Relaxed structures from a DFT study of these cases:
- (cyclopentadienyl)trimethoxohafnium adsorbed on a full inhibitor layer of bis(dimethylamino)dimethylsilane (bound by SiMe2(NMe2)2 → SiC4H12N* + C2H6N*; 1.3 per nm²) on bare W(110)
- the reaction HfCp(OMe)3 → C8H13HfO3* + H* (by C-H scission; HfCp(OMe)3 = (cyclopentadienyl)trimethoxohafnium) at a full inhibitor layer of bis(dimethylamino)dimethylsilane (bound by SiMe2(NMe2)2 → SiC4H12N* + C2H6N*; 1.3 per nm²) on bare W(110)
- the reaction [C2H6N]* + HfCp(OMe)3 → OMe* + [C2H6N]Hf(C5H5)(OMe)2 (HfCp(OMe)3 = (cyclopentadienyl)trimethoxohafnium) at a full inhibitor layer of bis(dimethylamino)dimethylsilane (bound by SiMe2(NMe2)2 → SiC4H12N* + C2H6N*; 1.3 per nm²) on bare W(110)
- the reaction HfCp(OMe)3 → Hf(C5H5)(OMe)2* + OMe* (HfCp(OMe)3 = (cyclopentadienyl)trimethoxohafnium) at a full inhibitor layer of bis(dimethylamino)dimethylsilane (bound by SiMe2(NMe2)2 → SiC4H12N* + C2H6N*; 1.3 per nm²) on bare W(110)
- (cyclopentadienyl)trimethoxohafnium adsorbed on a full inhibitor layer of bis(dimethylamino)dimethylsilane (bound by SiMe2(NMe2)2 → SiC4H12N* + C2H6N*; 1.3 per nm²), less one molecule per cell, on bare W(110)
- the reaction HfCp(OMe)3 → C8H13HfO3* + H* (by C-H scission; HfCp(OMe)3 = (cyclopentadienyl)trimethoxohafnium) at a full inhibitor layer of bis(dimethylamino)dimethylsilane (bound by SiMe2(NMe2)2 → SiC4H12N* + C2H6N*; 1.3 per nm²), less one molecule per cell, on bare W(110)

They can include metastable forms and reference structures, such as a clean host or a free molecule. Learned potentials proposed many of the starting structures, and made any amorphous part.

A slab (C20H50HfN4O3Si2W84), relaxed in r2SCAN+rVV10 with the first 42 atoms held:
164
Lattice="12.9382 0 0 -5.9863 11.47 0 0 0 30" pbc="T T F"
W 3.862 0.273 6
W 11.586 0.819 6
W 6.373 1.365 6
W 1.159 1.912 6
W 8.883 2.458 6
W 3.669 3.004 6
W -1.545 3.55 6
W 6.179 4.096 6
W 0.965 4.643 6
W 8.69 5.189 6
W 3.476 5.735 6
W -1.738 6.281 6
W 5.986 6.827 6
W 0.772 7.374 6
W 8.497 7.92 6
W 3.283 8.466 6
W -1.931 9.012 6
W 5.793 9.558 6
W 0.579 10.104 6
W -4.635 10.651 6
W 3.09 11.197 6
W 0 0 8.235
W 7.724 0.546 8.235
W 2.51 1.092 8.235
W 10.235 1.639 8.235
W 5.021 2.185 8.235
W -0.193 2.731 8.235
W 7.531 3.277 8.235
W 2.317 3.823 8.235
W 10.042 4.37 8.235
W 4.828 4.916 8.235
W -0.386 5.462 8.235
W 7.338 6.008 8.235
W 2.124 6.554 8.235
W -3.09 7.101 8.235
W 4.635 7.647 8.235
W -0.579 8.193 8.235
W 7.145 8.739 8.235
W 1.931 9.285 8.235
W -3.283 9.832 8.235
W 4.441 10.378 8.235
W -0.772 10.924 8.235
W 3.87 0.261 10.441
W 0.969 4.643 10.449
W -4.646 10.658 10.448
W 11.571 0.802 10.461
W 6.378 1.366 10.47
W 1.161 1.934 10.454
W 8.89 2.466 10.487
W 3.666 2.988 10.482
W -1.553 3.555 10.463
W 6.185 4.114 10.485
W 8.7 5.215 10.523
W 3.47 5.721 10.477
W -1.748 6.28 10.478
W 5.994 6.83 10.471
W 0.787 7.392 10.477
W 8.485 7.898 10.505
W 3.298 8.484 10.482
W -1.945 8.99 10.459
W 5.784 9.555 10.462
W 0.581 10.096 10.481
W 3.07 11.186 10.497
W -0.147 2.741 12.547
W -0.765 10.955 12.548
W 0.012 0.004 12.573
W 10.209 1.656 12.632
W 4.999 2.173 12.644
W 7.471 3.286 12.592
W 4.809 4.92 12.583
W -0.368 5.467 12.592
W 2.142 6.532 12.578
W 4.628 7.636 12.61
W -0.539 8.163 12.644
W 7.135 8.714 12.596
W -3.296 9.863 12.573
W 7.731 0.538 12.704
W 2.498 1.095 12.66
W 10.096 4.41 12.715
W 4.463 10.395 12.736
W 2.305 3.804 12.824
W -3.089 7.066 12.841
W 7.366 6.048 12.878
W 1.917 9.313 12.853
O 10.251 2.934 14.368
H -2.455 10.001 14.428
N 0.402 8.672 14.49
H 6.639 3.462 14.551
H -0.68 2.446 14.676
H -0.602 10.551 14.749
H 7.929 1.403 14.766
H -4.193 9.488 14.771
O -2.75 7.978 14.853
Si 2.928 1.918 15
H 8.403 3.692 14.98
H 4.476 4.326 15.042
H 1.5 6.93 14.995
C -3.132 9.32 15.022
N 4.658 10.327 14.969
Si 2.816 10.405 15.03
H 5.526 1.898 15.14
C -1.504 3.06 15.118
N 2.488 3.725 15.116
N 7.215 5.447 15.094
H 4.554 8.22 15.064
H 6.203 8.899 15.108
C 7.383 4.003 15.213
H -1.193 4.098 15.158
H 5.236 6.184 15.288
C -0.2 9.704 15.33
H 6.472 11.34 15.268
H 10.996 0.863 15.351
C 0.673 7.532 15.383
C 5.173 9.043 15.446
H 3.329 5.616 15.464
H -0.217 6.897 15.459
C 8.256 0.687 15.556
C 3.569 4.559 15.605
C 5.426 11.375 15.617
H 0.897 4.985 15.667
C 4.657 1.752 15.793
Hf 8.937 6.579 15.76
H 0.58 3.256 15.863
C 6.082 5.934 15.922
H -1.006 9.276 15.927
C 1.326 4.027 15.96
H -2.983 9.669 16.046
H 0.51 10.156 16.017
H 4.72 0.712 16.13
H 9.06 1.221 16.071
H 11.31 2.664 16.136
H 7.408 0.601 16.241
H 7.145 3.619 16.215
H 0.843 1.177 16.283
C 1.923 1.147 16.424
H 0.946 7.867 16.388
O 7.962 8.124 16.43
H 2.209 0.097 16.504
H 6.345 6.836 16.466
H 5.158 8.993 16.541
H -1.173 5.414 16.56
H 4.785 2.392 16.673
H 9.694 3.675 16.718
H 3.764 4.373 16.672
H 5.794 5.175 16.653
H 5.426 11.26 16.712
H 2.938 8.528 16.81
C 2.693 9.589 16.783
H 1.625 4.074 17.015
H 7.462 10.032 16.977
C -2.109 5.568 17.069
C 9.755 4.651 17.165
H 1.747 9.728 17.303
H 2.164 1.628 17.379
C 7.772 9.081 17.42
H 3.448 10.116 17.38
C -2.455 6.723 17.812
H -1.845 7.609 17.92
C 8.75 5.243 17.962
H -4.248 9.266 17.993
H 6.992 8.766 18.128
H 7.8 4.798 18.219
C 9.209 6.509 18.373
H 8.659 7.207 18.983

A slab (C12H36N4Si2W84), relaxed in r2SCAN+rVV10 with the first 42 atoms held:
138
Lattice="12.9382 0 0 -5.9863 11.47 0 0 0 25" pbc="T T F"
W 3.862 0.273 6
W 11.586 0.819 6
W 6.373 1.365 6
W 1.159 1.912 6
W 8.883 2.458 6
W 3.669 3.004 6
W -1.545 3.55 6
W 6.179 4.096 6
W 0.965 4.643 6
W 8.69 5.189 6
W 3.476 5.735 6
W -1.738 6.281 6
W 5.986 6.827 6
W 0.772 7.374 6
W 8.497 7.92 6
W 3.283 8.466 6
W -1.931 9.012 6
W 5.793 9.558 6
W 0.579 10.104 6
W -4.635 10.651 6
W 3.09 11.197 6
W 0 0 8.235
W 7.724 0.546 8.235
W 2.51 1.092 8.235
W 10.235 1.639 8.235
W 5.021 2.185 8.235
W -0.193 2.731 8.235
W 7.531 3.277 8.235
W 2.317 3.823 8.235
W 10.042 4.37 8.235
W 4.828 4.916 8.235
W -0.386 5.462 8.235
W 7.338 6.008 8.235
W 2.124 6.554 8.235
W -3.09 7.101 8.235
W 4.635 7.647 8.235
W -0.579 8.193 8.235
W 7.145 8.739 8.235
W 1.931 9.285 8.235
W -3.283 9.832 8.235
W 4.441 10.378 8.235
W -0.772 10.924 8.235
W 3.87 0.277 10.465
W 11.574 0.805 10.465
W 6.373 1.362 10.478
W 1.162 1.931 10.461
W 8.879 2.451 10.467
W 3.672 2.995 10.49
W -1.542 3.555 10.456
W 6.188 4.117 10.487
W 0.971 4.641 10.46
W 8.698 5.196 10.462
W 3.47 5.718 10.481
W -1.731 6.292 10.468
W 5.981 6.83 10.452
W 0.787 7.389 10.481
W 8.479 7.893 10.485
W 3.294 8.488 10.492
W -1.943 9.006 10.452
W 5.788 9.553 10.467
W 0.577 10.097 10.499
W -4.637 10.652 10.459
W 3.072 11.172 10.512
W 0.028 0.008 12.579
W 10.252 1.659 12.583
W -0.173 2.725 12.597
W 7.563 3.281 12.578
W 10.074 4.38 12.593
W 4.841 4.934 12.595
W -0.372 5.454 12.609
W 2.143 6.542 12.582
W -3.068 7.101 12.634
W 4.622 7.667 12.608
W 7.126 8.726 12.605
W -3.303 9.815 12.599
W -0.798 10.946 12.579
W 7.72 0.55 12.716
W 2.498 1.094 12.654
W 5.032 2.198 12.71
W -0.588 8.163 12.687
W 2.313 3.825 12.803
W 4.452 10.391 12.789
W 7.357 6.005 12.895
W 1.908 9.301 12.868
N 0.249 8.693 14.55
H 7.604 1.396 14.749
H 5.786 2.487 14.813
H -0.525 10.686 14.752
Si 3.162 2.107 14.885
N 7.434 5.825 14.882
H 10.452 1.5 15.002
H 7.974 3.778 14.983
H 1.109 6.831 15.032
Si 2.794 10.498 15.001
N 4.622 10.84 15.004
N 2.46 3.81 15.084
H 12.072 0.855 15.3
H 4.313 4.828 15.259
H 6.928 7.814 15.271
C -0.5 9.714 15.289
H 0.518 3.027 15.394
H 6.48 9.951 15.416
C 7.958 0.665 15.513
C 11.008 0.689 15.497
C 4.954 2.222 15.503
C 0.428 7.56 15.475
H 5.097 8.847 15.504
H -1.53 9.389 15.474
C 7.853 4.658 15.629
H 0.655 4.767 15.632
H 2.895 5.812 15.606
C 3.323 4.813 15.726
H -0.53 7.054 15.66
C 5.436 9.854 15.735
C 1.164 3.814 15.789
C 7.167 6.904 15.812
H 5.201 1.251 15.931
H 7.073 0.407 16.095
H 8.62 1.258 16.148
H 8.826 4.83 16.115
H 2.868 0.075 16.239
H 1.331 0.924 16.174
C 2.406 1.065 16.28
H 5.021 2.975 16.292
H -0.03 9.949 16.253
H 7.117 4.409 16.408
H 8.05 7.1 16.438
H 0.836 7.886 16.435
H 6.326 6.654 16.478
H 10.823 0.771 16.579
H 3.053 8.563 16.65
C 2.687 9.589 16.674
H 3.436 4.599 16.799
H 5.377 10.021 16.818
H 1.31 3.651 16.865
H 1.672 9.581 17.065
H 2.618 1.505 17.262
H 3.292 10.154 17.391

A slab (C11H33N3OSi2W84), relaxed in r2SCAN+rVV10 with the first 42 atoms held:
134
Lattice="12.9382 0 0 -5.9863 11.47 0 0 0 30" pbc="T T F"
W 3.862 0.273 6
W 11.586 0.819 6
W 6.373 1.365 6
W 1.159 1.912 6
W 8.883 2.458 6
W 3.669 3.004 6
W -1.545 3.55 6
W 6.179 4.096 6
W 0.965 4.643 6
W 8.69 5.189 6
W 3.476 5.735 6
W -1.738 6.281 6
W 5.986 6.827 6
W 0.772 7.374 6
W 8.497 7.92 6
W 3.283 8.466 6
W -1.931 9.012 6
W 5.793 9.558 6
W 0.579 10.104 6
W -4.635 10.651 6
W 3.09 11.197 6
W 0 0 8.235
W 7.724 0.546 8.235
W 2.51 1.092 8.235
W 10.235 1.639 8.235
W 5.021 2.185 8.235
W -0.193 2.731 8.235
W 7.531 3.277 8.235
W 2.317 3.823 8.235
W 10.042 4.37 8.235
W 4.828 4.916 8.235
W -0.386 5.462 8.235
W 7.338 6.008 8.235
W 2.124 6.554 8.235
W -3.09 7.101 8.235
W 4.635 7.647 8.235
W -0.579 8.193 8.235
W 7.145 8.739 8.235
W 1.931 9.285 8.235
W -3.283 9.832 8.235
W 4.441 10.378 8.235
W -0.772 10.924 8.235
W 3.873 0.272 10.452
W 11.574 0.8 10.469
W 6.377 1.37 10.491
W 1.154 1.932 10.462
W 8.88 2.44 10.47
W 3.668 2.997 10.492
W -1.547 3.555 10.451
W 6.173 4.086 10.498
W 0.97 4.643 10.474
W 8.691 5.198 10.48
W 3.467 5.713 10.476
W -1.73 6.292 10.481
W 5.986 6.824 10.471
W 0.781 7.379 10.463
W 8.493 7.919 10.462
W 3.299 8.475 10.47
W -1.932 9 10.473
W 5.788 9.559 10.466
W 0.574 10.099 10.474
W -4.636 10.655 10.461
W 3.075 11.19 10.49
W 12.932 0.002 12.605
W 2.492 1.095 12.649
W 10.234 1.658 12.594
W -0.202 2.708 12.596
W 7.527 3.274 12.649
W 10.07 4.373 12.609
W -0.358 5.436 12.593
W 7.391 6.081 12.637
W 2.125 6.57 12.602
W 4.628 7.652 12.593
W 7.145 8.73 12.614
W -3.309 9.856 12.59
W -0.789 10.91 12.59
W 7.722 0.566 12.733
W 4.991 2.131 12.713
W 4.821 4.902 12.662
W -3.074 7.059 12.725
W -0.607 8.205 12.733
W 1.897 9.272 12.656
W 2.332 3.838 12.803
W 4.461 10.384 12.783
O 6.632 4.761 14.091
N -1.874 7.691 14.471
H 7.654 1.393 14.799
H -2.729 9.647 14.767
Si 3.098 2.066 14.891
H 5.724 2.432 14.851
H -1.109 5.745 14.856
Si 2.557 10.358 14.874
N 2.373 3.758 15.092
N 4.401 10.403 15.056
H 10.632 1.027 15.301
H 0.411 2.97 15.294
H 4.492 8.294 15.269
C -2.384 8.766 15.335
H 4.171 4.837 15.357
C -1.408 6.65 15.401
C 7.909 0.567 15.504
C 4.882 2.177 15.529
C 6.912 5.031 15.475
H 6.032 9.144 15.509
H 12.084 0.064 15.567
H 0.573 4.705 15.617
H 7.988 5.185 15.584
C 10.999 0.09 15.725
C 1.052 3.734 15.744
H 2.699 5.758 15.658
C 4.954 9.193 15.692
C 3.17 4.777 15.786
H 6.376 5.937 15.77
H 5.118 1.196 15.94
H -3.223 8.408 15.944
H -0.559 7.012 15.996
H -1.593 9.147 15.998
H 6.999 0.366 16.069
H 1.257 0.877 16.149
H 6.594 4.181 16.079
H -2.215 6.34 16.079
H 2.239 8.174 16.111
H 8.648 1.022 16.168
H 2.803 0.044 16.272
C 2.327 1.027 16.282
H 4.928 2.911 16.337
C 1.952 9.214 16.264
H 0.86 9.259 16.267
H 10.794 0.068 16.805
H 1.155 3.519 16.816
H 4.765 9.207 16.774
H 3.243 4.551 16.86
H 2.316 9.552 17.241
H 2.509 1.485 17.262

A molecule (C9H17HfNO2), relaxed in r2SCAN+rVV10:
30
C9H17HfNO2
C 1.116 -2.542 -0.815
N 1.336 -1.122 -0.666
C 2.329 -0.628 -1.593
H 0.374 -2.894 -0.094
H 0.762 -2.805 -1.826
H 2.041 -3.11 -0.64
H 3.297 -1.129 -1.445
H 2.49 0.443 -1.452
H 2.037 -0.793 -2.644
Hf 0.052 0.102 0.333
C -1.332 0.144 -1.749
C -2.185 -0.326 -0.723
C -2.41 0.741 0.183
C -1.689 1.862 -0.274
C -1.014 1.493 -1.465
H -0.971 -0.431 -2.587
H -2.593 -1.323 -0.642
H -3.008 0.694 1.081
H -1.635 2.824 0.212
H -0.369 2.13 -2.052
C 1.548 2.897 1.02
O 1.193 1.561 0.866
H 0.918 3.551 0.402
H 1.444 3.21 2.064
H 2.59 3.051 0.722
C -1.294 -1.537 2.785
O -0.416 -0.958 1.873
H -1.267 -1.005 3.743
H -1.017 -2.58 2.97
H -2.327 -1.52 2.413

A slab (C14H32HfN2O3SiW84), relaxed in r2SCAN+rVV10 with the first 42 atoms held:
137
Lattice="12.9382 0 0 -5.9863 11.47 0 0 0 25" pbc="T T F"
W 3.862 0.273 6
W 11.586 0.819 6
W 6.373 1.365 6
W 1.159 1.912 6
W 8.883 2.458 6
W 3.669 3.004 6
W -1.545 3.55 6
W 6.179 4.096 6
W 0.965 4.643 6
W 8.69 5.189 6
W 3.476 5.735 6
W -1.738 6.281 6
W 5.986 6.827 6
W 0.772 7.374 6
W 8.497 7.92 6
W 3.283 8.466 6
W -1.931 9.012 6
W 5.793 9.558 6
W 0.579 10.104 6
W -4.635 10.651 6
W 3.09 11.197 6
W 0 0 8.235
W 7.724 0.546 8.235
W 2.51 1.092 8.235
W 10.235 1.639 8.235
W 5.021 2.185 8.235
W -0.193 2.731 8.235
W 7.531 3.277 8.235
W 2.317 3.823 8.235
W 10.042 4.37 8.235
W 4.828 4.916 8.235
W -0.386 5.462 8.235
W 7.338 6.008 8.235
W 2.124 6.554 8.235
W -3.09 7.101 8.235
W 4.635 7.647 8.235
W -0.579 8.193 8.235
W 7.145 8.739 8.235
W 1.931 9.285 8.235
W -3.283 9.832 8.235
W 4.441 10.378 8.235
W -0.772 10.924 8.235
W 0.81 7.362 10.428
W -1.929 9.007 10.435
W 3.843 0.265 10.474
W 11.559 0.806 10.468
W 6.366 1.37 10.471
W 1.145 1.911 10.463
W 8.874 2.448 10.471
W 3.656 2.987 10.476
W -1.547 3.551 10.46
W 6.183 4.114 10.473
W 0.969 4.636 10.471
W 8.686 5.198 10.491
W 3.485 5.738 10.465
W -1.734 6.283 10.464
W 6.006 6.858 10.501
W 8.498 7.914 10.505
W 3.308 8.487 10.479
W 5.792 9.559 10.478
W 0.57 10.118 10.467
W -4.647 10.648 10.483
W 3.078 11.19 10.493
W 12.913 0.007 12.593
W 10.246 1.646 12.589
W 4.99 2.207 12.599
W -0.177 2.724 12.631
W 2.297 3.828 12.637
W 10.097 4.383 12.603
W 4.784 4.921 12.595
W -0.352 5.428 12.618
W 2.132 6.559 12.61
W 4.636 7.669 12.622
W -0.546 8.173 12.562
W 1.921 9.282 12.64
W -3.215 9.794 12.629
W -0.787 10.987 12.632
W 7.669 0.612 12.71
W 7.481 3.317 12.675
W -3.056 7.07 12.694
W 2.491 1.133 12.805
W 7.401 5.996 12.754
W 7.154 8.724 12.831
W 4.409 10.391 12.838
C -1.892 8.4 14.336
H -0.689 8.25 14.428
N 7.461 4.561 14.494
H 7.347 1.556 14.694
C -2.19 9.851 14.677
H -1.289 10.549 14.659
H 9.588 4.545 14.819
Si 2.308 10.501 14.832
O 2.574 0.991 14.899
H 5.356 4.665 14.897
H 9.975 1.42 14.979
O 7.345 8.85 14.954
Hf -4.63 10.721 15.057
N 4.102 10.771 15.119
C 7.469 0.678 15.377
C 6.307 4.441 15.401
C 8.636 4.428 15.365
C -2.466 7.611 15.429
H 11.551 0.774 15.493
H -2.363 6.538 15.507
C 10.475 0.641 15.582
H 3.618 2.613 15.612
H 6.067 7.39 15.637
H 6.462 0.446 15.727
H 1.848 2.767 15.681
H 7.797 6.989 15.684
H 4.399 8.779 15.73
C 2.687 2.07 15.808
H 6.223 3.426 15.812
C 7.066 7.786 15.838
H 8.648 3.446 15.854
H 8.648 5.201 16.147
H 2.031 8.353 16.14
H 0.563 9.327 16.107
C -2.753 9.825 16.066
C 4.637 9.785 16.074
H 8.066 1.067 16.207
H 6.404 5.144 16.238
C 1.65 9.371 16.208
H 5.712 9.896 16.15
C -2.896 8.457 16.427
H 10.172 0.797 16.628
O -5.496 11.42 16.642
H 2.689 1.683 16.832
H -2.539 10.598 16.8
H 7.125 8.14 16.874
H 4.197 9.938 17.068
H 1.879 9.78 17.198
H -3.284 8.126 17.383
H -0.164 1.7 17.504
C 0.081 0.663 17.764
H 12.13 0.204 18.212
H 0.871 0.68 18.524

A slab (C14H32HfN2O3SiW84), relaxed in r2SCAN+rVV10 with the first 42 atoms held:
137
Lattice="12.9382 0 0 -5.9863 11.47 0 0 0 25" pbc="T T F"
W 3.862 0.273 6
W 11.586 0.819 6
W 6.373 1.365 6
W 1.159 1.912 6
W 8.883 2.458 6
W 3.669 3.004 6
W -1.545 3.55 6
W 6.179 4.096 6
W 0.965 4.643 6
W 8.69 5.189 6
W 3.476 5.735 6
W -1.738 6.281 6
W 5.986 6.827 6
W 0.772 7.374 6
W 8.497 7.92 6
W 3.283 8.466 6
W -1.931 9.012 6
W 5.793 9.558 6
W 0.579 10.104 6
W -4.635 10.651 6
W 3.09 11.197 6
W 0 0 8.235
W 7.724 0.546 8.235
W 2.51 1.092 8.235
W 10.235 1.639 8.235
W 5.021 2.185 8.235
W -0.193 2.731 8.235
W 7.531 3.277 8.235
W 2.317 3.823 8.235
W 10.042 4.37 8.235
W 4.828 4.916 8.235
W -0.386 5.462 8.235
W 7.338 6.008 8.235
W 2.124 6.554 8.235
W -3.09 7.101 8.235
W 4.635 7.647 8.235
W -0.579 8.193 8.235
W 7.145 8.739 8.235
W 1.931 9.285 8.235
W -3.283 9.832 8.235
W 4.441 10.378 8.235
W -0.772 10.924 8.235
W 0.81 7.361 10.429
W -1.928 9.006 10.435
W 3.843 0.266 10.475
W 11.559 0.806 10.468
W 6.367 1.371 10.471
W 1.144 1.913 10.463
W 8.873 2.448 10.471
W 3.655 2.987 10.477
W -1.547 3.551 10.46
W 6.183 4.115 10.473
W 0.969 4.636 10.472
W 8.686 5.197 10.491
W 3.486 5.737 10.465
W -1.734 6.284 10.465
W 6.006 6.858 10.501
W 8.499 7.914 10.505
W 3.308 8.487 10.478
W 5.794 9.559 10.478
W 0.571 10.117 10.468
W -4.648 10.648 10.483
W 3.078 11.19 10.493
W 12.911 0.007 12.593
W 10.244 1.648 12.589
W 4.99 2.209 12.6
W -0.178 2.724 12.63
W 2.296 3.829 12.638
W 10.096 4.383 12.603
W 4.784 4.921 12.594
W -0.353 5.427 12.62
W 2.132 6.56 12.611
W 4.638 7.669 12.621
W -0.544 8.171 12.562
W 1.921 9.283 12.639
W -3.218 9.794 12.628
W -0.788 10.988 12.633
W 7.668 0.613 12.712
W 7.48 3.317 12.676
W -3.055 7.072 12.694
W 2.49 1.134 12.805
W 7.401 5.997 12.753
W 7.155 8.724 12.833
W 4.409 10.39 12.837
C -1.89 8.403 14.335
H -0.688 8.249 14.43
N 7.461 4.564 14.494
H -1.279 10.552 14.648
H 7.359 1.564 14.684
C -2.185 9.857 14.667
H 9.589 4.54 14.816
Si 2.305 10.505 14.832
O 2.569 0.995 14.898
H 5.357 4.675 14.9
H 9.987 1.418 14.976
O 7.351 8.851 14.956
Hf -4.628 10.723 15.059
N 4.101 10.768 15.114
C 7.475 0.687 15.372
C 6.307 4.445 15.402
C 8.637 4.43 15.364
C -2.466 7.621 15.432
H 11.557 0.762 15.491
H -2.373 6.547 15.515
C 10.48 0.635 15.579
H 3.65 2.586 15.628
H 6.069 7.395 15.643
H 6.467 0.464 15.723
H 1.885 2.792 15.667
H 7.798 6.99 15.69
H 4.389 8.773 15.719
C 2.701 2.07 15.808
H 6.221 3.429 15.811
C 7.069 7.79 15.842
H 8.646 3.45 15.856
H 8.653 5.206 16.142
H 2.024 8.358 16.139
H 0.56 9.339 16.116
C -2.743 9.84 16.058
C 4.635 9.777 16.064
H 5.711 9.882 16.135
H 8.075 1.076 16.199
H 6.408 5.146 16.241
C 1.648 9.378 16.21
C -2.892 8.473 16.426
H 10.177 0.792 16.624
O -5.492 11.409 16.65
H 2.674 1.684 16.832
H -2.519 10.613 16.788
H 7.129 8.146 16.877
H 4.2 9.93 17.06
H 1.886 9.785 17.198
H -3.283 8.149 17.383
H -0.216 1.659 17.527
C 0.053 0.625 17.776
H 12.109 0.137 18.207
H 0.834 0.651 18.545

A slab (C14H32HfN2O3SiW84), relaxed in r2SCAN+rVV10 with the first 42 atoms held:
137
Lattice="12.9382 0 0 -5.9863 11.47 0 0 0 25" pbc="T T F"
W 3.862 0.273 6
W 11.586 0.819 6
W 6.373 1.365 6
W 1.159 1.912 6
W 8.883 2.458 6
W 3.669 3.004 6
W -1.545 3.55 6
W 6.179 4.096 6
W 0.965 4.643 6
W 8.69 5.189 6
W 3.476 5.735 6
W -1.738 6.281 6
W 5.986 6.827 6
W 0.772 7.374 6
W 8.497 7.92 6
W 3.283 8.466 6
W -1.931 9.012 6
W 5.793 9.558 6
W 0.579 10.104 6
W -4.635 10.651 6
W 3.09 11.197 6
W 0 0 8.235
W 7.724 0.546 8.235
W 2.51 1.092 8.235
W 10.235 1.639 8.235
W 5.021 2.185 8.235
W -0.193 2.731 8.235
W 7.531 3.277 8.235
W 2.317 3.823 8.235
W 10.042 4.37 8.235
W 4.828 4.916 8.235
W -0.386 5.462 8.235
W 7.338 6.008 8.235
W 2.124 6.554 8.235
W -3.09 7.101 8.235
W 4.635 7.647 8.235
W -0.579 8.193 8.235
W 7.145 8.739 8.235
W 1.931 9.285 8.235
W -3.283 9.832 8.235
W 4.441 10.378 8.235
W -0.772 10.924 8.235
W 0.812 7.365 10.44
W -1.918 9.004 10.447
W 3.841 0.263 10.472
W 11.559 0.804 10.468
W 6.366 1.368 10.473
W 1.142 1.912 10.462
W 8.874 2.446 10.472
W 3.655 2.986 10.472
W -1.548 3.549 10.46
W 6.182 4.112 10.472
W 0.97 4.639 10.471
W 8.683 5.191 10.486
W 3.489 5.734 10.464
W -1.728 6.284 10.468
W 6.006 6.858 10.5
W 8.5 7.913 10.5
W 3.31 8.488 10.477
W 5.794 9.56 10.474
W 0.575 10.114 10.472
W -4.65 10.65 10.477
W 3.08 11.192 10.491
W 12.914 0.004 12.597
W 10.245 1.643 12.591
W 4.992 2.205 12.596
W -0.184 2.718 12.627
W 2.29 3.836 12.631
W 10.088 4.37 12.601
W 4.784 4.925 12.589
W -0.366 5.42 12.625
W 2.114 6.553 12.634
W 4.647 7.676 12.614
W -0.547 8.135 12.639
W 1.925 9.285 12.649
W -3.213 9.787 12.612
W -0.786 10.99 12.637
W 7.677 0.607 12.717
W 7.476 3.315 12.681
W 7.404 5.993 12.749
W -3.062 7.066 12.67
W 2.485 1.136 12.795
W 7.166 8.724 12.831
W 4.417 10.394 12.836
H 1.142 7.969 13.758
C -1.947 8.394 14.231
N 7.465 4.563 14.494
H -1.098 10.511 14.537
C -2.067 9.864 14.563
H 7.378 1.555 14.684
H 9.593 4.543 14.817
O 2.586 1.027 14.884
H 5.362 4.686 14.894
Si 2.307 10.478 14.85
H 10.025 1.383 15.024
O 7.431 8.849 14.954
Hf -4.556 10.723 15.049
N 4.112 10.731 15.111
C 7.496 0.677 15.371
C 8.641 4.424 15.363
C 6.309 4.451 15.4
C -2.392 7.685 15.402
H 11.583 0.698 15.525
H -2.391 6.606 15.494
C 10.504 0.582 15.61
H 3.596 2.667 15.606
H 1.824 2.797 15.642
H 6.489 0.46 15.73
H 7.909 6.994 15.681
H 6.178 7.393 15.693
H 4.414 8.718 15.656
C 2.67 2.112 15.788
H 6.216 3.436 15.81
H 8.654 3.438 15.845
C 7.183 7.791 15.855
C 4.662 9.713 16.025
C -2.546 9.916 15.972
H 0.575 9.297 16.123
H 5.739 9.819 16.078
H 8.103 1.067 16.193
H 6.411 5.153 16.238
H 8.656 5.19 16.15
H 2.077 8.391 16.248
C 1.655 9.396 16.261
C -2.712 8.575 16.411
H -2.286 10.727 16.648
H 10.202 0.714 16.66
O -5.406 11.359 16.667
H 2.658 1.73 16.814
H 7.28 8.153 16.885
H 4.242 9.836 17.032
H 1.836 9.853 17.24
H -3.035 8.298 17.408
H -0.173 1.573 17.579
C 0.116 0.54 17.806
H 12.179 0.023 18.217
H 0.891 0.563 18.581
